Relaxed structures from a DFT study of an As dangling bond (backed by one Al, one Ga and one In) near the interface of Al2O3 on As-terminated In0.5Ga0.5As(001)

They can include metastable forms and reference structures, such as a clean host or a free molecule. Learned potentials proposed many of the starting structures, and made any amorphous part.

A reaction's end (Al58As56Ga24H5In24O81, charge +1), relaxed in r2SCAN:
248
Lattice="11.849 0 0 0 11.7451 0 -0.5169 -0.4714 31.2563" pbc="T T T"
As 0.922 0.749 0.217
As 7.942 2.077 0.228
As 4.124 4.694 0.187
As 8.126 7.71 0.265
As 10.641 4.837 0.396
H 5.214 5.735 0.392
As 0.658 6.505 0.476
As 9.579 9.695 0.634
As 3.83 9.751 0.63
H 2.868 8.658 1.007
In 11.78 2.764 1.57
Ga 8.52 0.011 1.737
In 5.735 2.963 1.67
In 5.921 8.561 1.728
Ga 2.575 11.638 1.744
Ga 2.592 5.662 1.88
Ga 9.017 5.928 1.88
In 11.648 8.6 1.893
As 4.137 1.358 3.064
As 10.079 1.383 3.111
As 7.393 4.418 3.118
As 4.144 7.154 3.186
As 1.401 4.106 3.314
As 1.391 10.115 3.295
As 7.288 10.194 3.253
As 10.133 7.28 3.54
Ga 8.694 2.831 4.594
Ga 2.85 2.752 4.717
In 5.733 5.716 4.71
Ga 2.813 8.653 4.703
In 11.592 11.627 4.678
In 5.662 11.665 4.682
In 11.722 5.646 4.807
Ga 8.674 8.764 4.81
As 1.427 1.296 6.135
As 7.331 1.371 6.096
As 4.178 4.223 6.185
As 10.023 4.226 6.173
As 1.463 7.19 6.179
As 7.288 7.24 6.175
As 4.13 10.152 6.162
As 10.063 10.19 6.228
Ga 8.679 -0.08 7.624
In 11.679 2.775 7.62
Ga 2.801 5.713 7.629
Ga 8.673 5.752 7.618
In 11.68 8.66 7.649
Ga 2.76 11.591 7.647
In 5.771 2.778 7.672
In 5.722 8.704 7.678
As 4.147 1.304 9.109
As 10.065 1.335 9.086
As 1.412 4.272 9.076
As 7.332 4.299 9.114
As 4.135 7.181 9.091
As 10.044 7.202 9.092
As 1.416 10.132 9.121
As 7.34 10.192 9.098
Ga 2.78 2.806 10.542
Ga 8.725 2.824 10.537
In 5.756 -0.13 10.626
In 11.654 -0.133 10.572
In 5.704 5.738 10.603
In 11.625 5.704 10.562
Ga 2.772 8.621 10.566
Ga 8.695 8.711 10.57
As 1.388 1.386 11.999
As 7.369 1.412 12.029
As 1.363 7.171 12.014
As 7.309 7.233 12.018
As 4.183 10.05 12.006
As 4.123 4.238 12.067
As 10.077 4.209 12.06
As 10.077 10.162 12.054
Ga 2.791 -0.156 13.312
Ga 8.66 5.716 13.414
Ga 8.761 -0.018 13.491
Ga 2.672 5.671 13.492
In -0.188 8.655 13.524
In -0.165 2.79 13.615
In 5.795 2.843 13.571
In 5.754 8.64 13.616
As 4.136 1.247 14.793
As 1.427 10.254 14.826
As 4.006 7.112 14.942
As 9.969 7.142 14.882
As 7.415 10.275 14.898
As 1.389 4.251 15.147
As 7.319 4.425 15.061
As 10.128 1.338 15.15
Ga 8.784 8.784 16.324
Ga 2.848 8.858 16.28
In 5.62 -0.203 16.374
Ga 2.78 2.522 16.414
Ga 8.699 2.93 16.466
In 11.526 5.787 16.49
In -0.091 -0.234 16.629
In 5.518 5.719 16.589
As 0.757 7.973 17.508
As 6.582 7.975 17.51
H 8.42 0.324 17.727
As 2.125 0.584 17.79
As 7.316 1.365 17.757
As 4.559 3.507 17.763
As 10.643 9.462 17.939
As 4.666 9.602 17.87
As 9.981 4.507 18.237
H 1.085 7.684 18.96
Al 3 3.966 19.434
O 9.599 -0.24 19.731
O 1.398 4.674 19.745
O 6.872 5.9 19.819
Al -0.173 3.751 19.851
Al 6.914 7.849 19.904
O -0.005 1.964 19.959
Al 8.628 5.713 19.96
Al 1.573 1.063 20.082
Al 7.463 1.75 20.181
O 6.934 9.621 20.182
O 4.513 0.368 20.306
O 8.769 7.487 20.394
Al 10.398 1.053 20.485
O 9.132 2.338 20.509
Al 8.326 10.674 20.509
O 3.814 5.173 20.556
Al 5.618 10.831 20.606
Al 4.502 1.984 20.741
O 2.737 2.516 20.666
O 6.102 2.81 20.696
O 7.121 0.175 20.942
Al 5.47 5.754 20.871
Al 2.122 5.853 21.036
O 5.449 7.521 21.083
O 1.149 -0.11 21.287
O 2.626 7.529 21.409
O 11.142 3.87 21.58
O 8.739 4.963 21.59
O 0.378 6.401 21.599
Al 9.849 8.25 21.646
O -0.304 8.903 21.844
O 9.127 9.874 21.871
Al 9.335 3.328 22.001
Al 4.138 8.326 22.002
O 4.727 10.044 22.003
O 10.497 0.739 22.267
Al 6.181 3.337 22.449
O 6.239 5.138 22.402
Al 1.076 7.858 22.396
Al 0.659 10.408 22.367
O 4.419 2.66 22.489
O 1.979 4.767 22.493
O 7.795 2.556 22.634
Al 0.179 4.994 22.618
Al 2.706 3.193 22.697
Al 7.929 5.908 22.904
O 9.295 7.166 22.978
O 1.931 9.4 23.043
Al 9.743 10.86 23.201
Al 11.411 1.844 23.323
O 1.241 2.416 23.293
Al 4.794 10.98 23.563
O 5.893 0.745 23.741
O 10.099 2.998 23.662
O 4.101 7.724 23.711
O 11.415 10.741 23.814
O 8.476 0.022 24
Al 7.477 1.479 23.998
O 3.533 0.516 24.103
O 1.234 7.295 24.1
O 7.097 7.066 24.215
O 6.118 3.154 24.304
O 11.442 5.17 24.308
Al 4.635 1.946 24.409
O 8.317 4.861 24.369
O 6.135 10.004 24.356
O 9.064 9.439 24.526
O 3.221 3.299 24.598
Al 8.817 7.718 24.611
Al 2.584 8.564 24.564
Al 5.401 7.19 24.764
O 3.767 9.969 24.847
Al 9.956 4.293 24.88
Al 7.718 10.445 24.945
O -0.041 1.414 25.014
Al 6.683 4.634 25.086
Al 1.529 2.401 25.187
O 5.122 5.486 25.253
Al 0.828 6.055 25.318
Al -0.127 -0.279 25.389
Al 3.018 -0.293 25.654
O 7.909 1.663 25.793
Al 3.612 4.615 25.78
O 2.494 5.906 25.936
O 1.354 10.741 25.94
O 9.569 6.968 25.957
Al 5.32 9.851 25.974
O 4.942 1.968 26.245
O 0.989 3.707 26.218
O 2.453 1.307 26.268
O 5.335 8.091 26.302
O 2.244 8.439 26.337
O 9.868 3.456 26.432
O 10.326 0.028 26.48
Al 9.542 1.662 26.575
O 7.11 10.262 26.586
Al 6.562 2.329 26.736
O 6.825 4.093 26.735
O 0.31 6.691 26.91
O 4.415 11.115 26.868
Al 10.602 7.538 27.225
O 11.154 9.236 27.272
Al 1.138 9.55 27.338
O 3.521 3.858 27.431
Al 3.509 2.041 27.507
Al 2.161 6.967 27.467
Al 1.109 3.658 27.958
Al 5.229 7.608 28.026
Al 10.629 10.815 27.985
Al 7.688 10.026 28.25
Al 9.7 3.704 28.274
Al 6.767 4.831 28.331
O 3.848 6.53 28.255
O 9.39 1.928 28.353
O 6.906 2.03 28.409
O 6.606 6.567 28.408
O 8.383 8.469 28.39
O 0.471 11.118 28.387
O 1.854 2.133 28.603
Al 4.768 11.252 28.617
O 11.359 4.104 28.669
O 1.696 5.292 28.689
O 1.78 8.437 28.685
O 9.054 11.113 28.719
O 8.473 4.902 28.751
O 10.338 6.757 28.821
O 4.725 9.147 28.77
O 4.456 1.35 28.884
Al 3.631 4.883 28.955
O 6.548 11.186 29.003
Al 8.439 6.848 29.064
Al 8.015 0.818 29.184
O 5.428 4.101 29.21
O 2.995 11.045 29.18
Al 1.56 0.467 29.334
Al -0.079 5.736 29.314
Al 3.087 9.282 29.516
Al 5.678 2.358 29.682
H 9.487 9.406 30.459

A reaction's end (Al58As56Ga24H5In24O81, charge +1), relaxed in r2SCAN:
248
Lattice="11.849 0 0 0 11.7451 0 -0.5169 -0.4714 31.2563" pbc="T T T"
H 5.218 11.181 0.028
As 7.908 2.054 0.231
As 4.125 4.675 0.189
As 1.892 1.672 0.315
As 8.123 7.698 0.268
As 10.611 4.819 0.377
H 5.176 5.779 0.353
As 0.643 6.474 0.432
As 9.563 9.682 0.628
As 4.223 10.16 0.568
In 11.741 2.773 1.587
Ga 8.482 -0.011 1.73
In 5.724 2.986 1.685
Ga 2.721 -0.007 1.789
Ga 2.56 5.623 1.85
In 5.937 8.553 1.751
Ga 9.029 5.935 1.883
In 11.664 8.574 1.852
As 10.076 1.35 3.086
As 7.405 4.438 3.111
As 4.1 7.178 3.116
As 4.231 1.4 3.195
As 1.432 10.149 3.178
As 1.382 4.116 3.34
As 7.306 10.181 3.288
As 10.163 7.291 3.535
Ga 8.722 2.857 4.579
In 11.646 11.629 4.636
Ga 2.872 2.8 4.745
In 5.734 5.771 4.665
Ga 2.826 8.693 4.653
In 5.736 -0.067 4.755
In 11.753 5.681 4.831
Ga 8.719 8.781 4.818
As 1.446 1.31 6.127
As 7.398 1.404 6.124
As 10.045 4.246 6.17
As 4.204 4.285 6.183
As 1.493 7.245 6.172
As 7.304 7.26 6.16
As 4.141 10.16 6.157
As 10.115 10.216 6.218
Ga 8.734 -0.059 7.633
In 11.696 2.787 7.614
Ga 2.825 5.76 7.629
Ga 8.681 5.765 7.611
Ga 2.776 11.605 7.642
In 5.793 2.814 7.659
In 5.739 8.717 7.672
In 11.707 8.687 7.658
As 4.168 1.329 9.092
As 10.099 1.356 9.104
As 1.432 4.298 9.061
As 7.35 4.319 9.119
As 4.158 7.206 9.103
As 10.059 7.219 9.082
As 1.44 10.155 9.132
As 7.366 10.21 9.085
Ga 2.798 2.828 10.53
Ga 8.742 2.842 10.543
In -0.169 -0.115 10.587
In 5.777 -0.11 10.611
In 11.64 5.719 10.552
In 5.721 5.754 10.61
Ga 2.793 8.644 10.575
Ga 8.712 8.726 10.563
As 1.412 1.41 12.001
As 7.384 1.425 12.029
As 1.377 7.185 12.011
As 7.328 7.25 12.019
As 4.207 10.074 12.005
As 10.094 4.229 12.061
As 4.136 4.252 12.066
As 10.092 10.173 12.054
Ga 2.81 -0.138 13.313
Ga 8.674 5.731 13.418
Ga 8.774 -0.008 13.49
Ga 2.683 5.684 13.492
In -0.176 8.664 13.525
In -0.15 2.806 13.616
In 5.805 2.853 13.571
In 5.771 8.656 13.615
As 4.149 1.259 14.8
As 1.443 10.265 14.822
As 4.02 7.125 14.939
As 9.984 7.152 14.89
As 7.431 10.285 14.902
As 10.14 1.349 15.147
As 7.329 4.435 15.06
As 1.401 4.263 15.151
Ga 8.798 8.794 16.332
Ga 2.859 8.867 16.28
In 5.634 -0.195 16.374
Ga 2.787 2.531 16.418
Ga 8.707 2.939 16.464
In 11.536 5.791 16.5
In -0.08 -0.226 16.624
In 5.526 5.727 16.589
As 0.772 7.98 17.51
As 6.593 7.981 17.514
H 8.429 0.331 17.725
As 2.13 0.591 17.795
As 7.325 1.371 17.754
As 4.56 3.516 17.771
As 10.66 9.471 17.944
As 4.679 9.611 17.871
As 9.983 4.503 18.237
H 1.108 7.699 18.961
Al 2.988 3.963 19.435
O 9.58 -0.259 19.735
O 1.383 4.665 19.747
O 6.863 5.893 19.82
Al -0.18 3.729 19.853
Al 6.904 7.838 19.91
O -0.011 1.94 19.97
Al 8.62 5.704 19.96
Al 1.57 1.04 20.095
Al 7.454 1.737 20.179
O 6.92 9.604 20.2
O 4.49 0.357 20.307
O 8.762 7.477 20.398
Al 10.387 1.03 20.487
O 9.126 2.32 20.507
Al 8.308 10.661 20.524
O 3.797 5.167 20.564
Al 5.593 10.813 20.598
Al 4.494 1.974 20.734
O 2.727 2.51 20.673
O 6.093 2.802 20.688
O 7.098 0.164 20.935
Al 5.457 5.742 20.872
Al 2.1 5.849 21.039
O 5.433 7.507 21.085
O 1.16 -0.137 21.302
O 2.604 7.52 21.431
O 11.127 3.855 21.578
O 8.728 4.949 21.589
O 0.355 6.396 21.603
Al 9.843 8.239 21.651
O -0.316 8.892 21.879
O 9.12 9.862 21.88
Al 9.322 3.312 21.995
Al 4.123 8.306 22.011
O 4.7 10.027 21.998
O 10.496 0.711 22.266
Al 6.173 3.326 22.443
O 6.23 5.126 22.4
Al 1.055 7.831 22.442
Al 0.656 10.391 22.392
O 4.413 2.644 22.484
O 1.954 4.753 22.488
O 7.782 2.537 22.624
Al 0.155 4.988 22.616
Al 2.695 3.183 22.67
Al 7.921 5.899 22.902
O 9.296 7.15 22.978
O 1.898 9.367 23.098
Al 9.742 10.841 23.217
Al 11.401 1.824 23.322
O 1.233 2.4 23.279
Al 4.774 10.958 23.56
O 5.88 0.722 23.745
O 10.078 2.968 23.654
O 4.093 7.703 23.72
O 11.419 10.751 23.843
O 8.464 0.011 23.997
Al 7.461 1.465 23.995
O 3.52 0.492 24.086
O 1.232 7.226 24.136
O 7.099 7.067 24.201
O 6.114 3.133 24.297
O 11.41 5.148 24.3
O 6.115 9.977 24.346
Al 4.62 1.93 24.396
O 8.307 4.848 24.366
O 9.058 9.435 24.525
O 3.217 3.31 24.577
Al 8.815 7.712 24.605
Al 2.569 8.515 24.599
Al 5.408 7.181 24.758
Al 9.939 4.264 24.869
O 3.74 9.946 24.858
Al 7.697 10.432 24.932
O -0.049 1.435 25.028
Al 6.683 4.606 25.085
Al 1.524 2.43 25.154
O 5.137 5.475 25.245
Al -0.126 -0.26 25.415
Al 0.844 5.931 25.355
Al 3.004 -0.299 25.651
O 7.889 1.645 25.796
Al 3.628 4.616 25.769
O 2.538 5.93 25.953
O 9.559 6.971 25.959
Al 5.303 9.837 25.968
O 1.337 10.778 26.034
O 0.997 3.807 26.143
O 2.45 1.331 26.211
O 4.925 1.971 26.233
O 5.328 8.075 26.297
O 9.859 3.436 26.426
O 2.214 8.45 26.38
O 10.318 0.025 26.493
Al 9.517 1.649 26.583
O 7.092 10.253 26.574
Al 6.543 2.312 26.738
O 6.821 4.072 26.735
O 4.424 11.132 26.838
O 0.312 6.64 26.935
Al 10.616 7.523 27.207
O 11.154 9.225 27.289
O 3.51 3.856 27.417
Al 1.134 9.561 27.406
Al 3.485 2.041 27.477
Al 2.166 6.964 27.482
Al 1.103 3.685 27.906
Al 5.227 7.595 28.02
Al 10.579 10.793 27.991
Al 7.642 10.026 28.246
Al 9.687 3.697 28.272
Al 6.756 4.81 28.331
O 3.846 6.526 28.28
O 9.354 1.927 28.357
O 6.863 2.022 28.416
O 6.597 6.547 28.401
O 8.33 8.474 28.41
O 1.8 2.132 28.486
O 0.372 11.108 28.517
O 11.351 4.114 28.622
Al 4.73 11.247 28.593
O 8.463 4.894 28.748
O 1.701 5.281 28.679
O 1.767 8.409 28.743
O 4.708 9.139 28.74
O 9.01 11.111 28.718
O 10.316 6.764 28.806
O 4.401 1.338 28.875
Al 3.624 4.869 28.955
Al 8.422 6.844 29.048
O 2.914 11.007 29.037
O 6.508 11.191 28.989
Al 7.974 0.815 29.186
O 5.408 4.088 29.203
Al 1.54 0.485 29.293
Al -0.083 5.749 29.262
Al 3.088 9.282 29.523
Al 5.627 2.342 29.686
H 9.442 9.401 30.444

A reaction's end (Al58As56Ga24H5In24O81, charge +1), relaxed in r2SCAN:
248
Lattice="11.849 0 0 0 11.7451 0 -0.5169 -0.4714 31.2563" pbc="T T T"
As 7.923 2.069 0.236
As 4.133 4.714 0.208
As 8.277 7.778 0.194
As 1.87 1.575 0.343
As 10.566 4.778 0.358
H 5.167 5.816 0.434
As 0.597 6.433 0.419
As 9.712 9.752 0.63
As 3.624 9.407 0.663
In 6.13 9.134 1.059
In 11.716 2.72 1.567
In 5.682 2.946 1.668
Ga 2.775 11.535 1.671
Ga 8.522 0.02 1.757
Ga 2.475 5.554 1.836
Ga 9.008 5.894 1.893
In 11.729 8.54 1.885
H 4.794 7.729 2.473
As 4.187 1.311 3.123
As 10.068 1.362 3.128
As 7.356 4.41 3.106
As 1.396 10.16 3.248
As 7.27 10.16 3.197
As 1.325 4.048 3.34
As 3.863 6.971 3.39
As 10.15 7.263 3.513
Ga 8.678 2.842 4.597
Ga 2.834 2.713 4.71
In 5.707 11.642 4.701
In 11.591 11.604 4.681
In 11.711 5.632 4.833
In 5.728 5.667 4.755
Ga 2.7 8.697 4.761
Ga 8.669 8.724 4.769
As 1.414 1.274 6.148
As 7.349 1.357 6.115
As 4.146 4.186 6.206
As 10.004 4.219 6.189
As 1.405 7.194 6.233
As 7.275 7.234 6.17
As 4.127 10.142 6.168
As 10.032 10.168 6.209
Ga 8.681 -0.096 7.636
In 11.664 2.758 7.626
Ga 2.782 5.702 7.644
Ga 8.649 5.739 7.63
In 5.754 2.745 7.681
In 5.705 8.687 7.685
In 11.623 8.657 7.684
Ga 2.753 11.573 7.656
As 4.131 1.282 9.126
As 10.061 1.317 9.1
As 1.393 4.258 9.086
As 7.31 4.279 9.118
As 4.123 7.163 9.101
As 10.007 7.185 9.119
As 1.399 10.119 9.128
As 7.326 10.177 9.103
Ga 8.712 2.809 10.542
In 5.746 -0.149 10.638
In 11.65 -0.145 10.588
Ga 2.767 2.793 10.551
In 5.69 5.72 10.614
In 11.608 5.69 10.572
Ga 2.755 8.607 10.571
Ga 8.669 8.699 10.589
As 1.379 1.375 12.013
As 7.358 1.398 12.036
As 1.35 7.157 12.022
As 7.289 7.217 12.033
As 4.168 10.033 12.014
As 4.109 4.223 12.076
As 10.062 4.193 12.068
As 10.064 10.149 12.062
Ga 2.782 -0.17 13.321
Ga 8.648 5.702 13.422
Ga 8.751 -0.029 13.498
Ga 2.659 5.657 13.501
In -0.2 8.644 13.531
In -0.176 2.778 13.625
In 5.785 2.83 13.578
In 5.737 8.626 13.63
As 4.128 1.233 14.8
As 1.415 10.242 14.833
As 9.958 7.13 14.887
As 7.405 10.263 14.902
As 3.991 7.096 14.953
As 7.309 4.411 15.068
As 10.119 1.324 15.158
As 1.38 4.237 15.156
Ga 2.837 8.848 16.288
Ga 8.773 8.773 16.328
In 5.615 -0.212 16.38
Ga 2.771 2.506 16.421
Ga 8.692 2.919 16.471
In 11.518 5.776 16.494
In -0.1 -0.245 16.64
In 5.511 5.706 16.596
As 0.746 7.964 17.513
As 6.572 7.967 17.51
H 8.415 0.311 17.727
As 2.119 0.568 17.797
As 7.312 1.353 17.762
As 4.554 3.491 17.767
As 10.631 9.45 17.947
As 4.657 9.594 17.873
As 9.977 4.497 18.238
H 1.075 7.672 18.964
Al 2.997 3.971 19.431
O 9.599 -0.24 19.73
O 1.395 4.677 19.738
Al -0.171 3.746 19.85
O 6.873 5.902 19.814
Al 6.915 7.852 19.902
O 0.002 1.958 19.965
Al 8.629 5.715 19.958
Al 1.579 1.056 20.092
Al 7.469 1.749 20.184
O 6.936 9.624 20.179
O 4.518 0.374 20.294
O 8.77 7.49 20.39
Al 10.402 1.049 20.486
O 9.139 2.336 20.506
O 3.812 5.181 20.548
Al 8.327 10.675 20.514
Al 5.618 10.833 20.601
Al 4.511 1.991 20.723
O 2.739 2.52 20.665
O 6.111 2.819 20.684
O 7.121 0.175 20.946
Al 5.471 5.757 20.866
Al 2.118 5.863 21.028
O 5.451 7.524 21.079
O 1.168 -0.117 21.301
O 2.624 7.534 21.416
O 11.143 3.872 21.576
O 8.741 4.965 21.587
O 0.374 6.408 21.591
Al 9.855 8.254 21.641
O -0.302 8.906 21.863
O 9.134 9.878 21.873
Al 9.336 3.33 21.995
Al 4.141 8.325 22
O 4.72 10.046 21.992
O 10.51 0.732 22.265
Al 6.187 3.344 22.44
O 6.242 5.144 22.396
Al 1.072 7.847 22.421
Al 0.666 10.406 22.383
O 4.43 2.662 22.476
O 1.978 4.771 22.478
O 7.796 2.556 22.623
Al 0.178 5.002 22.61
Al 2.714 3.199 22.671
Al 7.932 5.916 22.899
O 9.308 7.168 22.969
O 1.919 9.385 23.073
Al 9.754 10.86 23.209
Al 11.417 1.848 23.317
O 1.248 2.425 23.276
Al 4.792 10.98 23.553
O 5.898 0.741 23.744
O 10.093 2.991 23.654
O 4.114 7.725 23.71
O 11.43 10.758 23.834
O 8.481 0.031 23.993
Al 7.479 1.486 23.995
O 3.536 0.517 24.081
O 1.249 7.247 24.114
O 7.114 7.087 24.201
O 6.126 3.154 24.295
O 11.436 5.162 24.296
O 6.131 9.993 24.338
Al 4.638 1.948 24.396
O 8.32 4.866 24.365
O 9.07 9.452 24.521
O 3.237 3.324 24.576
Al 8.832 7.729 24.597
Al 2.591 8.54 24.57
Al 5.423 7.204 24.759
O 3.761 9.973 24.842
Al 9.957 4.289 24.868
Al 7.711 10.453 24.924
O -0.028 1.445 25.016
Al 6.696 4.625 25.087
Al 1.542 2.441 25.155
O 5.152 5.498 25.244
Al 0.861 5.969 25.34
Al -0.112 -0.248 25.403
Al 3.021 -0.279 25.644
O 7.91 1.671 25.793
Al 3.645 4.63 25.771
O 2.549 5.939 25.94
O 9.593 6.978 25.935
Al 5.316 9.863 25.962
O 1.357 10.793 26.007
O 2.47 1.344 26.215
O 4.948 1.976 26.231
O 1.016 3.801 26.155
O 5.344 8.104 26.299
O 2.237 8.464 26.335
O 9.877 3.459 26.424
O 10.338 0.05 26.487
Al 9.537 1.673 26.582
O 7.101 10.298 26.565
Al 6.562 2.33 26.739
O 6.826 4.093 26.739
O 0.334 6.662 26.927
O 4.417 11.132 26.853
Al 10.635 7.553 27.188
O 11.175 9.253 27.255
O 3.54 3.869 27.418
Al 1.157 9.569 27.37
Al 3.51 2.052 27.48
Al 2.194 6.996 27.458
Al 1.123 3.685 27.914
Al 5.238 7.626 28.026
Al 10.614 10.816 27.981
Al 7.676 10.049 28.226
Al 9.707 3.721 28.27
Al 6.771 4.844 28.334
O 3.866 6.542 28.258
O 8.384 8.498 28.337
O 9.377 1.95 28.356
O 6.89 2.033 28.415
O 6.613 6.583 28.413
O 1.833 2.14 28.504
O 0.417 11.121 28.491
O 11.372 4.134 28.623
Al 4.746 11.238 28.611
O 8.485 4.931 28.722
O 1.726 5.289 28.677
O 1.785 8.432 28.683
O 9.04 11.132 28.711
O 10.351 6.791 28.786
O 4.724 9.159 28.771
O 4.433 1.351 28.872
Al 3.638 4.894 28.952
Al 8.464 6.879 29.012
O 6.535 11.191 29.001
O 2.966 11.02 29.129
Al 8.001 0.83 29.188
O 5.431 4.11 29.216
Al -0.046 5.777 29.226
Al 1.574 0.485 29.306
Al 3.085 9.273 29.571
Al 5.653 2.357 29.678
H 9.639 9.499 30.462

A reaction's end (Al58As56Ga24H5In24O81, charge +1), relaxed in r2SCAN:
248
Lattice="11.849 0 0 0 11.7451 0 -0.5169 -0.4714 31.2563" pbc="T T T"
As 0.879 0.747 0.201
As 7.936 2.099 0.229
As 4.124 4.741 0.209
As 8.443 7.702 0.164
As 10.558 4.771 0.395
H 5.219 5.762 0.466
As 0.577 6.443 0.466
As 3.262 9.319 0.604
As 9.704 9.786 0.614
In 11.739 2.722 1.593
Ga 2.535 11.461 1.633
Ga 8.479 0.038 1.704
In 5.652 2.915 1.658
Ga 2.523 5.665 1.876
In 11.707 8.572 1.896
Ga 9.001 5.78 1.991
In 5.325 8.896 2.005
As 4.059 1.269 3.011
As 10.023 1.359 3.141
As 7.295 4.36 3.153
As 7.25 10.16 3.192
As 1.357 4.082 3.315
As 3.985 7.086 3.342
As 1.33 10.118 3.364
As 10.105 7.275 3.519
Ga 8.637 2.797 4.624
Ga 2.798 2.689 4.69
In 11.519 11.602 4.72
In 5.623 11.652 4.663
In 11.671 5.619 4.81
In 5.668 5.675 4.767
Ga 2.682 8.626 4.802
Ga 8.608 8.7 4.808
As 1.375 1.273 6.149
As 7.272 1.337 6.117
As 4.104 4.158 6.198
As 9.973 4.205 6.183
As 7.231 7.207 6.198
As 4.089 10.136 6.17
As 9.973 10.151 6.234
As 1.356 7.151 6.252
Ga 8.616 -0.116 7.644
In 11.633 2.757 7.631
Ga 2.742 5.669 7.649
Ga 8.626 5.722 7.639
In 5.71 2.743 7.694
In 11.586 8.642 7.691
In 5.668 8.689 7.693
Ga 2.718 11.57 7.656
As 4.096 1.272 9.136
As 10.018 1.306 9.088
As 1.361 4.24 9.104
As 7.282 4.267 9.123
As 4.087 7.148 9.094
As 9.976 7.171 9.131
As 1.367 10.109 9.124
As 7.286 10.162 9.125
Ga 8.685 2.797 10.543
In 11.614 -0.151 10.58
Ga 2.738 2.78 10.565
In 5.661 5.716 10.612
In 11.582 5.682 10.583
Ga 2.725 8.595 10.568
Ga 8.64 8.687 10.6
In 5.71 -0.154 10.652
As 1.347 1.359 12.015
As 7.334 1.39 12.04
As 1.326 7.149 12.027
As 7.259 7.206 12.039
As 4.137 10.019 12.016
As 4.087 4.216 12.078
As 10.037 4.179 12.07
As 10.039 10.142 12.063
Ga 2.756 -0.18 13.324
Ga 8.626 5.691 13.423
Ga 8.73 -0.035 13.5
Ga 2.641 5.651 13.503
In -0.22 8.641 13.532
In -0.196 2.771 13.628
In 5.767 2.828 13.581
In 5.712 8.621 13.634
As 4.111 1.226 14.795
As 1.395 10.234 14.839
As 9.939 7.123 14.882
As 7.383 10.259 14.902
As 3.971 7.09 14.958
As 7.294 4.405 15.072
As 10.102 1.316 15.16
As 1.364 4.23 15.154
Ga 2.822 8.845 16.292
Ga 8.754 8.766 16.321
In 5.597 -0.215 16.384
Ga 2.763 2.503 16.419
Ga 8.68 2.912 16.473
In 11.505 5.775 16.485
In -0.113 -0.247 16.645
In 5.498 5.703 16.597
As 0.728 7.959 17.514
As 6.559 7.962 17.509
H 8.407 0.303 17.727
As 2.113 0.563 17.792
As 7.305 1.345 17.767
As 4.556 3.483 17.756
As 10.612 9.445 17.937
As 4.644 9.588 17.875
As 9.98 4.497 18.238
H 1.046 7.658 18.966
Al 3.016 3.971 19.431
O 9.622 -0.223 19.725
O 1.417 4.684 19.738
Al -0.155 3.764 19.846
O 6.89 5.906 19.813
Al 6.932 7.86 19.897
O 0.016 1.978 19.957
Al 8.644 5.72 19.957
Al 1.59 1.074 20.082
Al 7.483 1.756 20.186
O 6.956 9.636 20.163
O 4.545 0.382 20.294
O 8.785 7.497 20.386
Al 10.419 1.068 20.483
O 9.151 2.349 20.508
O 3.837 5.183 20.543
Al 8.351 10.684 20.501
Al 5.647 10.846 20.608
Al 4.524 1.996 20.733
O 2.757 2.522 20.659
O 6.125 2.823 20.693
Al 5.491 5.765 20.867
O 7.149 0.182 20.954
Al 2.148 5.864 21.026
O 5.476 7.533 21.08
O 1.17 -0.094 21.291
O 2.656 7.539 21.399
O 11.164 3.884 21.575
O 8.759 4.975 21.588
O 0.405 6.411 21.587
Al 9.871 8.261 21.635
O -0.28 8.913 21.834
O 9.152 9.885 21.863
Al 9.356 3.341 21.999
Al 4.165 8.34 21.995
O 4.753 10.059 21.996
O 10.521 0.753 22.263
Al 6.203 3.352 22.447
O 6.26 5.153 22.399
Al 1.103 7.869 22.382
Al 0.681 10.418 22.361
O 4.443 2.673 22.483
O 2.009 4.78 22.483
O 7.816 2.571 22.632
Al 0.209 5.005 22.609
Al 2.733 3.207 22.701
Al 7.95 5.921 22.901
O 9.318 7.179 22.968
O 1.96 9.413 23.027
Al 9.767 10.874 23.192
Al 11.437 1.86 23.319
O 1.265 2.437 23.293
Al 4.82 10.996 23.558
O 5.92 0.758 23.743
O 10.123 3.012 23.658
O 4.134 7.742 23.705
O 11.438 10.748 23.807
O 8.502 0.039 23.994
Al 7.503 1.494 23.996
O 3.558 0.536 24.099
O 1.269 7.304 24.082
O 7.125 7.082 24.217
O 6.139 3.17 24.303
O -0.371 5.177 24.301
O 6.161 10.011 24.344
Al 4.662 1.96 24.411
O 8.342 4.874 24.368
Al 2.617 8.581 24.542
O 9.088 9.453 24.518
O 3.251 3.313 24.599
Al 8.845 7.733 24.601
Al 5.43 7.212 24.77
O 3.798 9.992 24.835
Al 9.986 4.311 24.874
Al 7.741 10.46 24.93
O -0.013 1.424 25.006
Al 6.709 4.649 25.087
Al 1.555 2.412 25.188
O 5.151 5.505 25.253
Al 0.87 6.065 25.301
Al -0.101 -0.269 25.38
Al 3.047 -0.276 25.652
O 7.935 1.686 25.788
Al 3.648 4.624 25.786
O 2.532 5.915 25.926
O 9.618 6.974 25.932
O 1.387 10.76 25.922
Al 5.346 9.873 25.968
O 4.97 1.974 26.245
O 1.019 3.713 26.226
O 2.481 1.322 26.27
O 5.366 8.115 26.312
O 2.282 8.457 26.303
O 9.904 3.467 26.422
O 10.354 0.044 26.471
Al 9.569 1.675 26.568
O 7.13 10.303 26.57
Al 6.588 2.345 26.736
O 6.836 4.111 26.739
O 0.358 6.705 26.889
O 4.426 11.112 26.882
Al 10.659 7.564 27.184
O 11.197 9.261 27.236
Al 1.184 9.57 27.32
O 3.555 3.865 27.439
Al 2.206 7.002 27.442
Al 3.536 2.045 27.513
Al 1.139 3.66 27.966
Al 5.252 7.636 28.041
Al 10.666 10.829 27.974
O 3.881 6.541 28.239
Al 7.726 10.047 28.222
O 9.414 1.944 28.345
Al 9.734 3.717 28.259
Al 6.792 4.858 28.335
O 8.434 8.49 28.315
O 6.934 2.047 28.408
O 6.634 6.598 28.435
O 0.51 11.13 28.372
O 1.883 2.138 28.614
O 1.82 8.455 28.641
Al 4.786 11.236 28.64
O -0.462 4.118 28.674
O 8.515 4.934 28.7
O 1.728 5.298 28.691
O 9.088 11.129 28.708
O 10.4 6.783 28.778
O 4.745 9.162 28.813
O 4.485 1.354 28.885
Al 3.653 4.904 28.959
Al 8.519 6.868 28.986
O 6.584 11.193 28.997
Al 8.041 0.828 29.179
O 5.459 4.12 29.225
O 3.021 11.054 29.222
Al 1.583 0.468 29.347
Al -0.029 5.761 29.28
Al 3.095 9.285 29.576
Al 5.702 2.37 29.673
H 9.655 9.533 30.457
H 6.533 7.833 31.234
